Relaxed structures from a DFT study of Bi on Si's site in GeSi3 (P-4m2)

They can include metastable forms and reference structures, such as a clean host or a free molecule. Learned potentials proposed many of the starting structures, and made any amorphous part.

A periodic cell (BiGe12Si35, charge +1), relaxed in r2SCAN:
48
Lattice="-3.8855 -7.7711 -5.4926 3.8855 -7.7711 5.4926 -7.7711 3.8855 5.4926" pbc="T T T"
Si -5.886 -5.841 -2.748
Si -1.971 -11.667 -1.431
Si -5.829 -7.776 -1.407
Si -5.809 -3.893 -1.438
Si -1.936 -7.973 -1.234
Si -1.933 -3.684 -1.239
Ge -7.769 -7.767 0.004
Ge -7.752 -3.926 -0.044
Ge -3.929 -7.786 0.052
Ge -3.926 -3.868 0.051
Si -0.219 -13.608 1.23
Si -7.54 -1.938 1.239
Si -3.907 -9.735 1.423
Si -0.013 -9.74 1.42
Si -7.756 -5.829 1.404
Si -3.876 -5.827 1.415
Si 0.007 -5.822 1.409
Si -3.863 -1.92 1.424
Si 0.008 -1.917 1.431
Si -5.848 -9.722 2.749
Si -1.958 -9.707 2.748
Si 1.93 -9.68 2.737
Si -9.702 -5.86 2.742
Si -1.929 -5.811 2.743
Bi -9.71 -1.946 2.735
Si -5.821 -5.831 2.75
Si -5.775 -1.933 2.782
Si -1.93 -1.946 2.763
Si -5.835 -11.658 4.077
Si -5.83 -7.78 4.073
Si -1.921 -7.754 4.06
Si 1.913 -7.76 4.058
Si -5.82 -3.896 4.087
Si -1.942 -3.885 4.093
Si -5.824 0.02 4.09
Ge -7.796 -7.734 5.44
Ge -3.866 -7.726 5.447
Ge -0.005 -7.767 5.497
Ge -7.719 -3.901 5.547
Ge -3.885 -3.884 5.496
Ge -0.006 -3.882 5.496
Ge -7.717 0.026 5.549
Si -3.897 -5.824 6.895
Si -0.04 -5.825 6.885
Si -3.89 -1.942 6.885
Si -1.964 -5.824 8.238
Si -5.824 -1.94 8.231
Ge -3.913 -3.934 10.933

A periodic cell (BiGe12Si35, charge -1), relaxed in r2SCAN:
48
Lattice="-3.8855 -7.7711 -5.4926 3.8855 -7.7711 5.4926 -7.7711 3.8855 5.4926" pbc="T T T"
Si -1.956 -9.751 -2.752
Si -5.88 -5.85 -2.76
Si -1.979 -11.67 -1.446
Si -5.838 -7.769 -1.42
Si -5.831 -3.905 -1.448
Si -1.955 -8.037 -1.231
Si -1.956 -3.615 -1.236
Ge -7.779 -3.932 -0.056
Ge -0.04 -11.63 -0.05
Ge -3.943 -3.857 0.047
Ge -3.941 -7.792 0.052
Ge 0.032 -7.797 0.056
Ge 0.033 -3.847 0.055
Si -0.204 -13.614 1.222
Si -7.51 -1.94 1.192
Si -3.907 -9.732 1.417
Si -0.032 -9.743 1.414
Si -7.792 -5.836 1.386
Si -3.902 -5.823 1.4
Si 0.012 -5.816 1.388
Si -3.864 -1.926 1.422
Si -0.004 -1.913 1.42
Si -5.849 -9.724 2.747
Si 1.901 -9.673 2.737
Si -5.854 -5.835 2.743
Si -1.933 -5.802 2.729
Si -1.968 -9.708 2.766
Bi -9.677 -1.943 2.768
Si -5.777 -1.928 2.779
Si -1.932 -1.94 2.767
Si 1.905 -7.76 4.042
Si -5.862 -11.672 4.056
Si -5.852 -7.77 4.056
Si -1.932 -7.746 4.05
Si -5.843 -3.896 4.068
Si -1.948 -3.881 4.075
Si -5.85 0.026 4.074
Ge 3.843 -7.81 5.436
Ge -3.883 -7.725 5.431
Ge -0.008 -7.779 5.493
Ge -3.897 -3.873 5.477
Ge -0.012 -3.882 5.493
Ge -3.898 -0.007 5.484
Si -3.936 -5.819 6.873
Si -0.053 -5.831 6.876
Si -3.892 -1.947 6.869
Si -1.994 -5.821 8.221
Si -5.82 -1.942 8.238

A periodic cell (BiGe12Si35, atomic moments summing to 0.2 μB), relaxed in r2SCAN:
48
Lattice="-3.8855 -7.7711 -5.4926 3.8855 -7.7711 5.4926 -7.7711 3.8855 5.4926" pbc="T T T"
Si -5.879 -5.845 -2.748
Si -1.968 -11.667 -1.436
Si -5.829 -7.773 -1.41
Si -5.814 -3.898 -1.438
Si -1.938 -8.005 -1.23
Si -1.935 -3.65 -1.236
Ge -3.887 -11.654 0.006
Ge -7.77 -7.77 0.004
Ge -7.759 -3.928 -0.043
Ge -3.928 -7.79 0.055
Ge -3.926 -3.862 0.052
Si -0.215 -13.612 1.223
Si -7.523 -1.938 1.224
Si -3.903 -9.733 1.424
Si -0.016 -9.741 1.421
Si -7.765 -5.832 1.403
Si -3.88 -5.826 1.41
Si 0.015 -5.819 1.401
Si -3.857 -1.923 1.427
Si 0.01 -1.915 1.43
Si 1.921 -9.678 2.74
Si -9.708 -5.861 2.746
Si -1.924 -5.806 2.741
Si -5.845 -9.723 2.752
Si -1.958 -9.708 2.76
Si -5.827 -5.834 2.752
Bi -9.697 -1.945 2.752
Si -5.77 -1.93 2.785
Si -1.924 -1.943 2.768
Si -5.842 -11.663 4.072
Si -5.834 -7.775 4.069
Si -1.921 -7.751 4.06
Si 1.915 -7.762 4.052
Si -5.824 -3.896 4.081
Si -1.938 -3.882 4.088
Si -5.83 0.024 4.086
Ge -7.797 -7.737 5.445
Ge -3.869 -7.726 5.446
Ge 0 -7.773 5.498
Ge -3.884 -3.88 5.492
Ge -7.722 -3.907 5.552
Ge -7.72 0.034 5.552
Si -3.91 -5.822 6.89
Si -0.041 -5.829 6.886
Si -3.888 -1.944 6.881
Si -1.973 -5.821 8.236
Si -5.818 -1.941 8.241
Ge -3.915 -3.932 10.933

A periodic cell (BiGe12Si35, charge +1), relaxed in r2SCAN:
48
Lattice="-3.8855 -7.7711 -5.4926 3.8855 -7.7711 5.4926 -7.7711 3.8855 5.4926" pbc="T T T"
Si -6.052 -5.83 -2.593
Si -1.995 -11.643 -1.462
Si -5.843 -7.807 -1.363
Si -1.912 -7.802 -1.357
Si -5.851 -3.851 -1.36
Si -1.914 -3.844 -1.358
Ge -3.889 -11.646 0.003
Ge -3.879 -7.761 0.009
Ge -7.792 -3.878 0.038
Ge -3.878 -3.885 0.006
Bi -0.006 -13.596 1.391
Si -3.888 -9.709 1.394
Si -0.013 -9.688 1.407
Si -7.756 -5.835 1.403
Si -3.865 -5.82 1.396
Si -0.008 -5.832 1.407
Si 0.01 -1.973 1.409
Si -7.713 -1.929 1.406
Si -3.863 -1.949 1.4
Si -5.832 -9.713 2.73
Si -1.958 -9.715 2.745
Si -9.704 -5.803 2.728
Si -5.804 -5.807 2.725
Si 1.934 -5.833 2.734
Si -1.932 -1.943 2.745
Si -1.939 -5.827 2.756
Si -5.787 -1.945 2.755
Si -9.505 -1.934 2.908
Si -5.783 -11.671 4.035
Si -5.775 -7.757 4.034
Si 1.887 -7.794 4.029
Si -1.94 -7.775 4.083
Si -5.815 -3.887 4.085
Si -1.935 -3.884 4.083
Si -5.819 -0.005 4.086
Ge -7.774 -7.562 5.31
Ge -3.878 -7.766 5.497
Ge -0.002 -7.791 5.493
Ge -7.738 -3.879 5.517
Ge -3.877 -3.884 5.487
Ge -7.74 -0.01 5.52
Ge -3.901 -0.015 5.521
Si -3.896 -5.823 6.878
Si -0.055 -5.838 6.86
Si -3.896 -1.959 6.897
Si -5.836 -5.854 8.21
Si -1.965 -5.85 8.219
Ge -3.894 -4.093 10.808

A periodic cell (BiGe12Si35, charge -1), relaxed in r2SCAN:
48
Lattice="-3.8855 -7.7711 -5.4926 3.8855 -7.7711 5.4926 -7.7711 3.8855 5.4926" pbc="T T T"
Si -6.108 -5.81 -2.521
Si -1.987 -11.617 -1.463
Si -5.84 -7.792 -1.351
Si -1.912 -7.775 -1.36
Si -1.911 -3.84 -1.356
Si -5.836 -3.827 -1.347
Ge -3.876 -11.633 0.027
Ge -3.871 -7.757 0.023
Ge 0.024 -7.75 0.045
Ge -3.862 -3.845 0.023
Ge 0.02 -3.877 0.05
Ge -7.778 -3.845 0.05
Bi -0.079 -13.581 1.355
Si -3.869 -9.687 1.412
Si 0.001 -9.68 1.412
Si -7.759 -5.821 1.39
Si -3.881 -5.799 1.397
Si -0.029 -5.814 1.414
Si 0.032 -1.954 1.415
Si -7.74 -1.899 1.435
Si -3.85 -1.937 1.435
Si -9.695 -5.785 2.743
Si -5.818 -5.796 2.736
Si -5.82 -9.706 2.751
Si -1.931 -9.693 2.769
Si -1.957 -5.81 2.777
Si 1.909 -5.827 2.769
Si -5.792 -1.925 2.778
Si -1.901 -1.932 2.77
Si -9.554 -1.914 2.915
Si -5.771 -11.667 4.04
Si 1.895 -7.796 4.029
Si -5.766 -7.738 4.029
Si -1.935 -7.75 4.096
Si -5.824 -3.875 4.093
Si -1.93 -3.88 4.099
Si -5.833 0.019 4.098
Ge -7.759 -7.478 5.286
Ge -7.765 3.626 5.3
Ge -3.876 -7.759 5.509
Ge 0.014 -7.783 5.513
Ge -3.88 -3.871 5.501
Ge -3.9 -0.014 5.529
Si -3.909 -5.813 6.878
Si -0.072 -5.83 6.882
Si -3.912 -1.957 6.925
Si -5.837 -5.845 8.223
Si -1.985 -5.83 8.234

A periodic cell (BiGe12Si35, atomic moments summing to 0.2 μB), relaxed in r2SCAN:
48
Lattice="-3.8855 -7.7711 -5.4926 3.8855 -7.7711 5.4926 -7.7711 3.8855 5.4926" pbc="T T T"
Si -6.062 -5.83 -2.574
Si -1.98 -11.637 -1.466
Si -5.832 -7.807 -1.365
Si -1.901 -7.798 -1.361
Si -5.834 -3.849 -1.364
Si -1.899 -3.844 -1.359
Ge -3.874 -11.647 0.007
Ge -3.866 -7.766 0.011
Ge -7.776 -3.87 0.036
Ge -3.861 -3.874 0.007
Bi -0.009 -13.593 1.375
Si -3.871 -9.706 1.396
Si 0.003 -9.689 1.405
Si -7.749 -5.835 1.392
Si -3.862 -5.817 1.39
Si -0.007 -5.83 1.403
Si -3.845 -1.952 1.41
Si 0.032 -1.969 1.409
Si -7.712 -1.924 1.412
Si -5.816 -9.716 2.736
Si -9.69 -5.802 2.733
Si -5.801 -5.808 2.724
Si 1.933 -5.837 2.746
Si -1.938 -9.713 2.75
Si -1.937 -5.828 2.76
Si -5.778 -1.942 2.759
Si -1.908 -1.945 2.752
Si -9.501 -1.929 2.92
Si -5.771 -11.677 4.032
Si -5.763 -7.754 4.027
Si 1.901 -7.802 4.023
Si -1.929 -7.772 4.082
Si -5.811 -3.887 4.083
Si -1.927 -3.89 4.085
Si -5.815 0.001 4.084
Ge -7.758 -7.529 5.298
Ge -7.765 3.647 5.306
Ge -3.866 -7.772 5.496
Ge 0.015 -7.797 5.495
Ge -7.732 -3.878 5.523
Ge -3.871 -3.884 5.49
Ge -7.731 -0.006 5.528
Ge -3.891 -0.019 5.518
Si -3.894 -5.826 6.872
Si -0.053 -5.843 6.862
Si -3.893 -1.962 6.905
Si -5.828 -5.854 8.211
Si -1.964 -5.847 8.218

A periodic cell (BiGe24Si71, atomic moments summing to 0.2 μB), relaxed in r2SCAN:
96
Lattice="7.7711 0 -10.9852 3.8855 11.6566 -5.4926 7.7711 3.8855 10.9852" pbc="T T T"
Si 9.716 7.776 -12.388
Si 9.69 11.623 -12.344
Si 13.619 11.613 -12.345
Ge 11.658 7.768 -10.988
Ge 11.655 11.655 -10.974
Bi 7.77 1.952 -9.596
Si 11.659 5.836 -9.571
Si 7.769 5.895 -9.559
Si 7.776 9.719 -9.571
Si 11.662 9.711 -9.572
Si 15.53 13.593 -9.588
Si 9.721 5.829 -8.24
Si 9.718 9.707 -8.238
Si 13.602 9.709 -8.235
Si 13.602 13.593 -8.233
Si 9.937 1.931 -8.082
Si 5.804 3.92 -6.851
Si 9.743 3.924 -6.852
Si 5.834 7.771 -6.895
Si 9.715 7.773 -6.895
Si 13.595 7.776 -6.894
Si 5.875 11.637 -6.941
Si 9.711 11.66 -6.904
Si 13.599 11.656 -6.897
Ge 7.775 3.875 -5.487
Ge 11.685 3.901 -5.465
Ge 7.775 7.763 -5.495
Ge 11.656 7.776 -5.494
Ge 7.78 11.64 -5.49
Ge 11.651 11.666 -5.507
Ge 15.543 11.654 -5.501
Si 3.893 1.948 -4.073
Si 7.773 1.944 -4.073
Si 3.892 5.834 -4.08
Si 7.776 5.831 -4.082
Si 11.663 5.851 -4.069
Si 3.89 9.658 -4.067
Si 7.779 9.706 -4.08
Si 11.646 9.735 -4.104
Si 15.54 9.723 -4.087
Si 11.68 13.608 -4.09
Si 15.546 13.594 -4.084
Si 13.581 9.739 -2.776
Si 13.61 13.6 -2.75
Si 5.83 1.94 -2.741
Si 5.834 5.825 -2.744
Si 9.717 5.826 -2.742
Si 13.61 5.83 -2.748
Si 5.841 9.7 -2.747
Si 9.72 9.708 -2.746
Si 9.757 13.596 -2.741
Si 17.48 13.593 -2.747
Si 1.988 3.91 -1.453
Si 13.555 7.804 -1.452
Si 5.828 3.888 -1.405
Si 9.71 3.889 -1.404
Si 13.558 3.865 -1.448
Si 5.833 7.77 -1.399
Si 9.71 7.773 -1.403
Si 9.718 11.653 -1.406
Si 13.599 11.669 -1.41
Ge 15.543 8.008 -0.173
Ge 3.889 3.891 0.004
Ge 7.769 3.888 -0.002
Ge 11.65 3.873 0.002
Ge 7.771 7.766 0.004
Ge 11.651 7.775 0.002
Ge 7.792 11.628 0.02
Ge 11.66 11.651 -0.006
Ge 15.544 11.686 -0.014
Ge 15.52 15.538 0.027
Si 3.955 1.942 1.399
Si 7.752 5.832 1.411
Si 11.587 5.83 1.401
Si 7.779 9.701 1.427
Si 11.65 9.721 1.41
Si 11.657 13.599 1.403
Si 13.588 9.71 2.746
Si 9.7 13.571 2.721
Si 13.611 13.569 2.725
Si 5.822 5.829 2.751
Si 9.675 5.825 2.758
Si 9.717 9.702 2.754
Si 13.377 5.821 2.901
Si 5.834 3.891 4.087
Si 9.713 3.884 4.09
Si 9.707 7.774 4.096
Si 9.712 11.651 4.086
Ge 11.661 15.309 5.329
Ge 7.773 3.881 5.491
Ge 7.765 7.773 5.492
Ge 11.631 7.771 5.518
Ge 11.66 11.624 5.477
Si 7.771 5.833 6.894
Si 9.71 5.824 8.228
Si 9.726 9.737 8.217

A periodic cell (BiGe24Si71, charge +1), relaxed in r2SCAN:
96
Lattice="7.7711 0 -10.9852 3.8855 11.6566 -5.4926 7.7711 3.8855 10.9852" pbc="T T T"
Si 9.718 7.776 -12.392
Si 13.617 11.618 -12.352
Si 9.689 11.624 -12.348
Ge 11.657 7.779 -10.989
Ge 11.654 11.661 -10.977
Bi 7.772 1.942 -9.604
Si 11.655 5.838 -9.586
Si 7.771 5.89 -9.568
Si 7.776 9.711 -9.581
Si 11.659 9.714 -9.58
Si 15.525 13.588 -9.597
Si 9.721 5.834 -8.241
Si 9.717 9.717 -8.238
Si 13.6 9.714 -8.236
Si 9.928 1.944 -8.092
Si 5.803 3.92 -6.856
Si 9.733 3.923 -6.853
Si 5.831 7.767 -6.901
Si 9.71 7.774 -6.897
Si 13.591 7.772 -6.896
Si 5.867 11.638 -6.941
Si 9.709 11.662 -6.902
Si 13.596 11.659 -6.901
Ge 7.768 3.881 -5.483
Ge 11.677 3.901 -5.466
Ge 7.769 7.766 -5.495
Ge 11.651 7.773 -5.496
Ge 7.773 11.648 -5.489
Ge 11.651 11.666 -5.507
Ge 15.537 11.653 -5.498
Si 3.883 1.943 -4.086
Si 7.766 1.942 -4.081
Si 3.89 5.829 -4.087
Si 7.774 5.829 -4.088
Si 11.661 5.843 -4.078
Si 3.883 9.652 -4.078
Si 7.777 9.705 -4.092
Si 11.638 9.725 -4.115
Si 15.535 9.713 -4.097
Si 11.679 13.601 -4.1
Si 15.537 13.591 -4.094
Si 13.609 5.837 -2.752
Si 5.836 9.71 -2.755
Si 13.575 9.739 -2.78
Si 17.473 13.6 -2.752
Si 5.82 1.948 -2.745
Si 9.711 1.945 -2.746
Si 5.832 5.83 -2.746
Si 9.716 5.832 -2.743
Si 9.715 9.716 -2.747
Si 9.757 13.6 -2.743
Si 13.605 13.601 -2.745
Si 13.551 3.867 -1.451
Si 1.985 3.91 -1.448
Si 5.828 3.888 -1.405
Si 9.711 3.888 -1.406
Si 5.827 7.772 -1.406
Si 9.708 7.774 -1.404
Si 13.554 7.8 -1.448
Si 9.717 11.654 -1.405
Si 13.594 11.659 -1.408
Ge 15.541 8.002 -0.162
Ge 3.89 3.896 0.005
Ge 7.769 3.888 -0.003
Ge 11.648 3.879 0.004
Ge 7.766 7.772 -0.001
Ge 11.647 7.78 0.003
Ge 7.789 11.632 0.016
Ge 11.656 11.657 -0.003
Ge 15.543 11.687 -0.016
Ge 15.517 15.536 0.024
Si 3.953 1.943 1.391
Si 7.739 5.828 1.395
Si 11.583 5.829 1.393
Si 7.776 9.698 1.417
Si 11.644 9.719 1.402
Si 11.65 13.599 1.395
Si 9.663 5.829 2.749
Si 13.586 9.715 2.738
Si 9.693 13.578 2.717
Si 13.606 13.578 2.722
Si 5.814 5.83 2.75
Si 9.712 9.709 2.756
Si 13.384 5.829 2.889
Si 5.828 3.887 4.09
Si 9.709 3.885 4.088
Si 9.709 7.768 4.092
Si 9.707 11.655 4.087
Ge 11.651 15.315 5.331
Ge 7.769 3.884 5.488
Ge 7.764 7.774 5.487
Ge 11.632 7.777 5.518
Ge 11.657 11.625 5.477
Si 7.769 5.829 6.883
Si 9.705 5.832 8.228
Si 9.719 9.74 8.214

A periodic cell (BiGe12Si35, charge +1), relaxed in HSE06:
48
Lattice="-3.8855 -7.7711 -5.4926 3.8855 -7.7711 5.4926 -7.7711 3.8855 5.4926" pbc="T T T"
Si -6.026 -5.831 -2.607
Si -1.989 -11.645 -1.453
Si -5.843 -7.805 -1.365
Si -1.917 -7.8 -1.361
Si -5.848 -3.852 -1.367
Si -1.918 -3.846 -1.361
Ge -3.889 -11.65 0.003
Ge -3.88 -7.759 0.009
Ge -7.786 -3.878 0.033
Ge -3.879 -3.885 0.005
Bi 0.003 -13.598 1.392
Si -3.892 -9.71 1.39
Si -0.011 -9.685 1.403
Si -7.757 -5.833 1.401
Si -3.866 -5.818 1.394
Si 0 -5.83 1.403
Si 0.011 -1.973 1.406
Si -7.718 -1.932 1.404
Si -3.867 -1.948 1.4
Si -5.834 -9.714 2.732
Si -1.958 -9.713 2.741
Si -9.705 -5.807 2.729
Si -5.804 -5.81 2.727
Si -1.933 -1.943 2.744
Si -1.935 -5.829 2.751
Si -5.793 -1.943 2.755
Si -9.52 -1.934 2.897
Si -5.788 -11.671 4.045
Si -5.786 -7.758 4.043
Si 1.893 -7.793 4.039
Si -1.941 -7.774 4.086
Si -5.819 -3.887 4.089
Si -1.938 -3.886 4.085
Si -5.821 -0.001 4.09
Ge -7.777 -7.575 5.328
Ge -7.779 3.69 5.33
Ge -3.881 -7.768 5.496
Ge -0.001 -7.79 5.494
Ge -7.746 -3.876 5.515
Ge -3.879 -3.886 5.488
Ge -7.746 -0.009 5.517
Ge -3.899 -0.012 5.518
Si -3.896 -5.826 6.877
Si -0.045 -5.84 6.863
Si -3.895 -1.957 6.892
Si -5.837 -5.849 8.21
Si -1.96 -5.846 8.217
Si -5.831 -1.949 8.229

A periodic cell (BiGe12Si35, net moment 1 μB), relaxed in HSE06:
48
Lattice="-3.8855 -7.7711 -5.4926 3.8855 -7.7711 5.4926 -7.7711 3.8855 5.4926" pbc="T T T"
Si -6.038 -5.831 -2.583
Si -1.973 -11.636 -1.459
Si -5.832 -7.805 -1.364
Si -1.905 -7.794 -1.365
Si -5.835 -3.851 -1.365
Si -1.904 -3.853 -1.363
Ge -3.873 -11.65 0.005
Ge -3.867 -7.767 0.009
Ge -7.774 -3.87 0.033
Ge -3.862 -3.875 0.005
Bi -0.008 -13.6 1.375
Si -3.874 -9.708 1.394
Si 0.006 -9.686 1.4
Si -7.75 -5.833 1.392
Si -3.86 -5.817 1.388
Si 0.001 -5.829 1.4
Si 0.03 -1.969 1.405
Si -7.716 -1.924 1.41
Si -3.849 -1.949 1.405
Si -5.818 -9.716 2.739
Si -1.937 -9.711 2.747
Si -9.693 -5.803 2.731
Si -5.798 -5.811 2.723
Si 1.938 -5.836 2.747
Si -1.911 -1.945 2.75
Si -1.932 -5.828 2.756
Si -5.78 -1.94 2.758
Si -9.516 -1.932 2.904
Si -5.777 -11.678 4.041
Si -5.772 -7.751 4.036
Si 1.908 -7.801 4.03
Si -1.93 -7.771 4.086
Si -5.814 -3.888 4.086
Si -1.927 -3.89 4.088
Si -5.817 0.003 4.091
Ge -7.759 -7.538 5.313
Ge -7.765 3.654 5.317
Ge -3.872 -7.769 5.496
Ge 0.017 -7.79 5.493
Ge -7.739 -3.875 5.521
Ge -3.873 -3.888 5.489
Ge -7.739 -0.006 5.525
Ge -3.888 -0.018 5.518
Si -3.893 -5.827 6.875
Si -0.041 -5.841 6.866
Si -3.89 -1.964 6.9
Si -5.829 -5.854 8.213
Si -1.957 -5.845 8.217

A periodic cell (BiGe12Si35, charge -1), relaxed in HSE06:
48
Lattice="-3.8855 -7.7711 -5.4926 3.8855 -7.7711 5.4926 -7.7711 3.8855 5.4926" pbc="T T T"
Si -6.089 -5.817 -2.531
Si -1.977 -11.615 -1.455
Si -1.916 -7.773 -1.363
Si -5.841 -3.835 -1.35
Si -1.914 -3.844 -1.355
Si -5.841 -7.792 -1.345
Ge -3.875 -11.638 0.019
Ge -7.785 -7.781 0.038
Ge -3.871 -7.756 0.022
Ge 0.017 -7.747 0.042
Ge 0.017 -3.878 0.049
Ge -7.781 -3.849 0.043
Ge -3.866 -3.849 0.018
Bi -0.057 -13.581 1.366
Si -3.872 -9.691 1.406
Si 0 -9.674 1.406
Si -7.76 -5.818 1.394
Si -3.875 -5.798 1.395
Si -0.02 -5.815 1.41
Si 0.025 -1.954 1.411
Si -7.741 -1.904 1.428
Si -3.853 -1.935 1.425
Si 1.929 -9.729 2.731
Si -9.702 -5.787 2.74
Si -5.813 -5.798 2.735
Si -5.818 -9.703 2.755
Si -1.934 -9.694 2.765
Si -1.95 -5.811 2.775
Si 1.916 -5.827 2.771
Si -5.794 -1.923 2.774
Si -1.909 -1.931 2.769
Si -9.553 -1.914 2.908
Si -5.783 -11.669 4.046
Si 1.904 -7.798 4.037
Si -5.775 -7.733 4.04
Si -1.937 -7.752 4.1
Si -5.829 -3.876 4.096
Si -1.938 -3.879 4.104
Si -5.833 0.02 4.102
Ge -7.759 -7.483 5.301
Ge -7.765 3.633 5.312
Ge -3.88 -7.756 5.509
Ge 0.016 -7.777 5.508
Ge -3.887 -3.874 5.504
Si -3.911 -5.813 6.883
Si -0.061 -5.829 6.883
Si -3.907 -1.955 6.922
Si -1.978 -5.829 8.23

A periodic cell (BiGe12Si35, charge +1), relaxed in DD-RSH-CAM:
48
Lattice="-3.8855 -7.7711 -5.4926 3.8855 -7.7711 5.4926 -7.7711 3.8855 5.4926" pbc="T T T"
Si -6.034 -5.831 -2.601
Si -1.991 -11.645 -1.46
Si -5.843 -7.806 -1.369
Si -1.916 -7.801 -1.365
Si -5.848 -3.851 -1.371
Si -1.917 -3.844 -1.365
Ge -3.889 -11.649 0.004
Ge -3.88 -7.759 0.009
Ge -7.786 -3.878 0.035
Ge -3.879 -3.885 0.005
Bi 0.001 -13.598 1.4
Si -3.892 -9.709 1.395
Si -0.012 -9.687 1.408
Si -7.756 -5.834 1.406
Si -3.865 -5.818 1.4
Si -0.001 -5.83 1.409
Si 0.012 -1.972 1.411
Si -7.717 -1.931 1.408
Si -3.867 -1.949 1.405
Si -5.835 -9.714 2.731
Si -1.959 -9.713 2.741
Si -9.704 -5.807 2.728
Si -5.803 -5.81 2.727
Si -1.932 -1.943 2.743
Si -1.935 -5.829 2.752
Si -5.792 -1.943 2.756
Si -9.514 -1.934 2.902
Si -5.785 -11.671 4.038
Si -5.783 -7.758 4.036
Si 1.891 -7.794 4.031
Si -1.941 -7.775 4.081
Si -5.819 -3.887 4.083
Si -1.937 -3.885 4.079
Si -5.821 -0.001 4.084
Ge -7.776 -7.571 5.323
Ge -7.779 3.686 5.325
Ge -3.88 -7.767 5.496
Ge -0.001 -7.792 5.494
Ge -7.744 -3.876 5.517
Ge -3.879 -3.886 5.488
Ge -7.744 -0.009 5.518
Ge -3.9 -0.013 5.519
Si -3.897 -5.825 6.882
Si -0.048 -5.84 6.866
Si -3.896 -1.957 6.897
Si -5.837 -5.85 8.209
Si -1.961 -5.847 8.217
Si -5.833 -1.95 8.229

A periodic cell (BiGe12Si35, net moment 1 μB), relaxed in DD-RSH-CAM:
48
Lattice="-3.8855 -7.7711 -5.4926 3.8855 -7.7711 5.4926 -7.7711 3.8855 5.4926" pbc="T T T"
Si -6.046 -5.831 -2.58
Si -1.976 -11.637 -1.466
Si -5.832 -7.806 -1.369
Si -1.905 -7.796 -1.369
Si -5.834 -3.85 -1.37
Si -1.904 -3.85 -1.368
Ge -3.873 -11.648 0.007
Ge -3.867 -7.766 0.01
Ge -7.774 -3.872 0.034
Ge -3.862 -3.876 0.006
Bi -0.011 -13.599 1.383
Si -3.873 -9.707 1.399
Si 0.005 -9.687 1.407
Si -7.749 -5.834 1.397
Si -3.861 -5.817 1.395
Si -0.002 -5.829 1.406
Si 0.03 -1.969 1.411
Si -7.713 -1.924 1.413
Si -3.848 -1.95 1.41
Si -5.818 -9.715 2.738
Si -1.937 -9.711 2.748
Si -9.692 -5.803 2.732
Si -5.799 -5.81 2.725
Si 1.939 -5.836 2.745
Si -1.934 -5.828 2.758
Si -5.779 -1.941 2.759
Si -1.91 -1.946 2.75
Si -9.512 -1.932 2.906
Si -5.774 -11.676 4.033
Si -5.77 -7.753 4.029
Si 1.906 -7.8 4.024
Si -1.93 -7.771 4.081
Si -5.813 -3.888 4.08
Si -1.926 -3.89 4.082
Si -5.817 0.003 4.084
Ge -7.759 -7.538 5.31
Ge -7.764 3.654 5.315
Ge -3.871 -7.768 5.497
Ge 0.016 -7.793 5.495
Ge -7.737 -3.876 5.521
Ge -3.872 -3.888 5.488
Ge -7.738 -0.006 5.526
Ge -3.889 -0.018 5.518
Si -3.892 -5.825 6.879
Si -0.045 -5.841 6.868
Si -3.89 -1.963 6.904
Si -5.827 -5.853 8.213
Si -1.959 -5.845 8.219

A periodic cell (BiGe12Si35, charge -1), relaxed in DD-RSH-CAM:
48
Lattice="-3.8855 -7.7711 -5.4926 3.8855 -7.7711 5.4926 -7.7711 3.8855 5.4926" pbc="T T T"
Si -6.096 -5.817 -2.53
Si -1.981 -11.618 -1.462
Si -5.841 -7.793 -1.351
Si -1.916 -7.774 -1.368
Si -5.84 -3.833 -1.356
Si -1.914 -3.842 -1.361
Ge -3.876 -11.635 0.021
Ge -7.786 -7.78 0.037
Ge -3.872 -7.755 0.024
Ge 0.019 -7.749 0.041
Ge -7.78 -3.852 0.045
Ge 0.019 -3.877 0.048
Ge -3.867 -3.85 0.019
Bi -0.062 -13.579 1.373
Si -3.87 -9.69 1.412
Si 0.001 -9.675 1.414
Si -7.759 -5.82 1.399
Si -3.878 -5.798 1.402
Si -0.023 -5.815 1.415
Si 0.026 -1.954 1.419
Si -7.738 -1.905 1.43
Si -3.852 -1.936 1.431
Si 1.932 -9.727 2.733
Si -9.7 -5.787 2.742
Si -5.815 -5.798 2.738
Si -5.818 -9.703 2.752
Si -1.933 -9.693 2.767
Si -1.953 -5.811 2.776
Si 1.917 -5.827 2.768
Si -5.792 -1.924 2.775
Si -1.908 -1.932 2.771
Si -9.551 -1.914 2.908
Si -5.779 -11.666 4.038
Si 1.901 -7.795 4.031
Si -5.772 -7.736 4.033
Si -1.936 -7.751 4.095
Si -5.827 -3.876 4.09
Si -1.936 -3.88 4.098
Si -5.833 0.02 4.094
Ge -7.76 -7.484 5.299
Ge -7.765 3.634 5.311
Ge -3.879 -7.755 5.511
Ge 0.016 -7.78 5.51
Ge -3.885 -3.873 5.503
Si -3.91 -5.812 6.886
Si -0.066 -5.829 6.884
Si -3.906 -1.954 6.924
Si -1.98 -5.829 8.232
